Relaxed surfaces of TbRhSn (P-62m)

Miller indices refer to the conventional cell with roughly a = 7.6 Å, c = 3.8 Å. A slab's termination, or an adsorbate's site, needn't be the most stable one. Unless it was free, the lattice is the bulk crystal's, which may come from another functional.

A (11-21) slab (12 Rh, 12 Sn and 12 Tb atoms), relaxed in r2SCAN with the first 18 atoms held:
36
Lattice="8.4529 0 0 -1.5937 8.3013 0 0 0 24.7999" pbc="T T F"
Rh 5.824 0.524 6.726
Rh -0.583 5.818 6.726
Tb 6.304 3.33 6.85
Tb 2.081 6.818 6.85
Sn 3.446 1.753 7.026
Sn 1.072 3.715 7.026
Sn 5.289 6.401 7.302
Tb 0.396 0.479 7.393
Rh 3.615 4.376 7.844
Rh 7.737 2.543 9.131
Rh 1.039 8.078 9.131
Tb 5.495 0.587 9.381
Tb -0.46 5.508 9.381
Sn 5.259 3.704 9.831
Sn 2.646 5.863 9.831
Tb 2.147 2.598 9.978
Sn 0.155 0.187 10.423
Rh 5.266 6.373 10.477
Rh 4.408 1.918 11.861
Rh 1.052 4.69 11.861
Tb 7.253 2.728 12.109
Tb 1.311 7.637 12.109
Sn 7.023 5.854 12.516
Sn 4.425 8.001 12.516
Tb 3.927 4.752 12.631
Sn 1.906 2.306 13.049
Rh 0.179 0.217 13.179
Rh 6.181 4.117 14.543
Rh 2.878 6.846 14.543
Tb 4.673 1.558 14.703
Tb 0.649 4.882 14.703
Tb 5.731 6.936 15.257
Sn 7.845 1.915 15.398
Sn 0.402 8.065 15.398
Rh 2.076 2.513 15.617
Sn 3.741 4.528 15.861

A (11-21) slab (12 Rh, 12 Sn and 12 Tb atoms), relaxed in r2SCAN with the first 18 atoms held:
36
Lattice="8.4529 0 0 -1.5937 8.3013 0 0 0 24.7999" pbc="T T F"
Sn 3.748 4.536 6.408
Rh 2.085 2.523 6.63
Sn 7.858 1.913 6.919
Sn 0.397 8.078 6.919
Tb 5.725 6.929 7.045
Tb 4.68 1.558 7.595
Tb 0.648 4.89 7.595
Rh 6.179 4.108 7.742
Rh 2.869 6.842 7.742
Rh 0.161 0.195 9.131
Sn 1.91 2.311 9.185
Tb 3.902 4.722 9.631
Sn 7.014 5.828 9.777
Sn 4.401 7.987 9.777
Tb 7.251 2.711 10.227
Tb 1.295 7.632 10.227
Rh 4.388 1.9 10.477
Rh 1.039 4.668 10.477
Sn 0.121 0.147 11.852
Rh 5.215 6.311 11.928
Tb 2.151 2.604 12.316
Sn 5.291 3.665 12.417
Sn 2.602 5.887 12.417
Tb 5.531 0.555 12.946
Tb -0.498 5.537 12.946
Rh 7.776 2.56 13.217
Rh 1.048 8.119 13.217
Rh 3.653 4.421 14.372
Tb 0.422 0.511 14.901
Sn 5.313 6.43 15.027
Sn 3.482 1.799 15.248
Sn 1.11 3.759 15.248
Tb 6.324 3.365 15.44
Tb 2.112 6.845 15.44
Rh 5.84 0.551 15.597
Rh -0.56 5.84 15.597

A (11-21) slab with H added as an adsorbate (1 H, 12 Rh, 12 Sn and 12 Tb atoms), relaxed in r2SCAN with the first 18 atoms held:
37
Lattice="8.4529 0 0 -1.5937 8.3013 0 0 0 24.7999" pbc="T T F"
Sn 3.748 4.536 6.408
Rh 2.085 2.523 6.63
Sn 7.858 1.913 6.919
Sn 0.397 8.078 6.919
Tb 5.725 6.929 7.045
Tb 4.68 1.558 7.595
Tb 0.648 4.89 7.595
Rh 6.179 4.108 7.742
Rh 2.869 6.842 7.742
Rh 0.161 0.195 9.131
Sn 1.91 2.311 9.185
Tb 3.902 4.722 9.631
Sn 7.014 5.828 9.777
Sn 4.401 7.987 9.777
Tb 7.251 2.711 10.227
Tb 1.295 7.632 10.227
Rh 4.388 1.9 10.477
Rh 1.039 4.668 10.477
Sn 0.129 0.135 11.878
Rh 5.216 6.302 11.909
Tb 2.143 2.589 12.317
Sn 5.276 3.656 12.423
Sn 2.599 5.881 12.42
Tb 5.541 0.534 12.939
Tb -0.5 5.515 12.95
Rh 7.755 2.562 13.178
Rh 1.056 8.12 13.202
Rh 3.609 4.384 14.364
Tb 0.453 0.446 14.992
Sn 5.318 6.356 14.986
Sn 3.496 1.783 15.22
Sn 1.058 3.748 15.234
Tb 6.334 3.321 15.439
Tb 2.115 6.867 15.474
Rh 5.857 0.497 15.581
Rh -0.544 5.91 15.635
H 0.024 7.308 16.53

A (11-21) slab with H added as an adsorbate (1 H, 12 Rh, 12 Sn and 12 Tb atoms), relaxed in r2SCAN with the first 18 atoms held:
37
Lattice="8.4529 0 0 -1.5937 8.3013 0 0 0 24.7999" pbc="T T F"
Rh 5.824 0.524 6.726
Rh -0.583 5.818 6.726
Tb 6.304 3.33 6.85
Tb 2.081 6.818 6.85
Sn 3.446 1.753 7.026
Sn 1.072 3.715 7.026
Sn 5.289 6.401 7.302
Tb 0.396 0.479 7.393
Rh 3.615 4.376 7.844
Rh 7.737 2.543 9.131
Rh 1.039 8.078 9.131
Tb 5.495 0.587 9.381
Tb -0.46 5.508 9.381
Sn 5.259 3.704 9.831
Sn 2.646 5.863 9.831
Tb 2.147 2.598 9.978
Sn 0.155 0.187 10.423
Rh 5.266 6.373 10.477
Rh 4.401 1.923 11.836
Rh 1.061 4.702 11.849
Tb 7.245 2.731 12.122
Tb 1.322 7.658 12.102
Sn 7.03 5.853 12.518
Sn 4.426 8.008 12.526
Tb 3.935 4.76 12.644
Sn 1.901 2.325 13.063
Rh 0.192 0.21 13.162
Rh 6.247 4.166 14.631
Rh 2.872 6.915 14.567
Tb 4.726 1.658 14.689
Tb 0.679 4.935 14.736
Tb 5.755 6.998 15.278
Sn 0.434 8.184 15.337
Sn 7.935 1.93 15.376
Rh 2.153 2.603 15.632
H 7.092 5.23 15.767
Sn 3.777 4.619 15.871

A (11-21) slab with H added as an adsorbate (1 H, 12 Rh, 12 Sn and 12 Tb atoms), relaxed in r2SCAN with the first 18 atoms held:
37
Lattice="8.4529 0 0 -1.5937 8.3013 0 0 0 24.7999" pbc="T T F"
Rh 5.824 0.524 6.726
Rh -0.583 5.818 6.726
Tb 6.304 3.33 6.85
Tb 2.081 6.818 6.85
Sn 3.446 1.753 7.026
Sn 1.072 3.715 7.026
Sn 5.289 6.401 7.302
Tb 0.396 0.479 7.393
Rh 3.615 4.376 7.844
Rh 7.737 2.543 9.131
Rh 1.039 8.078 9.131
Tb 5.495 0.587 9.381
Tb -0.46 5.508 9.381
Sn 5.259 3.704 9.831
Sn 2.646 5.863 9.831
Tb 2.147 2.598 9.978
Sn 0.155 0.187 10.423
Rh 5.266 6.373 10.477
Rh 4.399 1.946 11.858
Rh 1.073 4.686 11.873
Tb 7.27 2.736 12.099
Tb 1.315 7.641 12.091
Sn 7.03 5.852 12.507
Sn 4.411 8.013 12.506
Tb 3.923 4.767 12.611
Sn 1.907 2.304 13.129
Rh 0.16 0.217 13.165
Rh 6.167 4.108 14.514
Rh 2.911 6.794 14.528
Tb 4.705 1.557 14.696
Tb 0.642 4.937 14.741
Tb 5.704 6.929 15.237
Sn 0.442 8.165 15.336
Sn 7.783 1.915 15.376
Rh 1.93 2.54 15.77
Sn 3.747 4.486 15.842
H 1.292 3.782 16.624

A (11-21) slab with H added as an adsorbate (1 H, 12 Rh, 12 Sn and 12 Tb atoms), relaxed in r2SCAN with the first 18 atoms held:
37
Lattice="8.4529 0 0 -1.5937 8.3013 0 0 0 24.7999" pbc="T T F"
Sn 3.748 4.536 6.408
Rh 2.085 2.523 6.63
Sn 7.858 1.913 6.919
Sn 0.397 8.078 6.919
Tb 5.725 6.929 7.045
Tb 4.68 1.558 7.595
Tb 0.648 4.89 7.595
Rh 6.179 4.108 7.742
Rh 2.869 6.842 7.742
Rh 0.161 0.195 9.131
Sn 1.91 2.311 9.185
Tb 3.902 4.722 9.631
Sn 7.014 5.828 9.777
Sn 4.401 7.987 9.777
Tb 7.251 2.711 10.227
Tb 1.295 7.632 10.227
Rh 4.388 1.9 10.477
Rh 1.039 4.668 10.477
Sn 0.145 0.175 11.877
Rh 5.232 6.332 11.954
Tb 2.168 2.624 12.323
Sn 5.302 3.679 12.417
Sn 2.613 5.9 12.417
Tb 5.535 0.601 12.918
Tb -0.453 5.549 12.918
Rh 7.788 2.599 13.241
Rh 1.085 8.139 13.24
Rh 3.736 4.523 14.464
Sn 5.428 6.569 14.819
Tb 0.5 0.604 14.943
Sn 3.514 1.808 15.229
Sn 1.113 3.792 15.227
Tb 6.334 3.45 15.454
Tb 2.195 6.871 15.455
Rh 5.891 0.604 15.566
Rh -0.518 5.899 15.566
H 3.938 4.798 16.057
